Crystal record: ScGeTe3 (P-31m)

This crystal was modelled from ScSiTe3 (P-31m; itself a constructed crystal) by replacing Si by Ge.

Method
r2SCAN+D3(BJ): meta-GGA DFT (our DFT code), gave the structure
G0W0@r2SCAN: many-body GW (VASP), at the r2SCAN+D3(BJ) geometry
rVV10: plane-wave DFT (our DFT code), relaxed for itself

Computing times, on virtual CPUs of a shared AMD EPYC server
Method | k-points | One run
r2SCAN+D3(BJ) (our DFT code) | 5×5×4 | 45 s on 1 CPU
r2SCAN+D3(BJ) (VASP) | 5×5×4 | not given
rVV10 (our DFT code) | 5×5×4 | 29 s on 1 CPU
r2SCAN+rVV10 (VASP) | 5×5×4 | not given
SCAN+rVV10 (VASP) | 5×5×4 | not given
DD-r2SCANH (VASP) | 3×3×2 | not given
HSE06+D3(BJ) (our DFT code) | 2×2×2 | 37 s on 1 CPU
G0W0@r2SCAN (VASP) | 3×3×2 | not given
One run is the wall time to compute the 10-atom cell from scratch, at fixed geometry with those k-points, plus any analysis of its bands, orbitals and charges, which differs between methods. One run of DD-r2SCANH (VASP) leaves out the run for its permittivity. Semilocal runs correct the energies, forces and stresses of HSE06+D3(BJ) (our DFT code) for a coarse k-mesh, and a single run's time leaves them out.

The G0W0@r2SCAN gap is rough, as its basis and k-mesh aren't fully converged. Spin-orbit coupling is left out of the properties listed below, though the crystal holds Te.

Properties
Property | Method and value
Band gap (eV) | r2SCAN+D3(BJ) gives 0.61, G0W0@r2SCAN gives 1.31, rVV10 gives 0.29
Formation energy (eV/atom) | r2SCAN+D3(BJ) gives −0.780, rVV10 gives −0.625
Volume per atom (Å³) | r2SCAN+D3(BJ) gives 31.08, rVV10 gives 31.84
Bulk modulus (GPa) | rVV10 gives 28
Harmonic-mean electron mass (m_e) | r2SCAN+D3(BJ) gives 0.504
Harmonic-mean hole mass (m_e) | r2SCAN+D3(BJ) gives 0.27

In r2SCAN+D3(BJ) the gap is indirect; the valence edge is mainly Te p; the conduction edge is mainly Sc d and Ge p.

Stability
At 0 K, r2SCAN+D3(BJ) finds no imaginary vibration at the zone centre.

Structure
The crystal is trigonal (P-31m). Its primitive cell in extended XYZ format, in Å:
10
Lattice="7.0827 0 0 -3.5414 6.1338 0 0 0 7.154" pbc="T T T"
Ge 0 0 1.193
Ge 0 0 5.961
Sc 0 4.089 0
Sc 3.541 2.045 0
Te 2.489 0 1.865
Te 4.593 0 5.289
Te -1.245 2.156 1.865
Te -2.297 3.978 5.289
Te 2.297 3.978 1.865
Te 1.245 2.156 5.289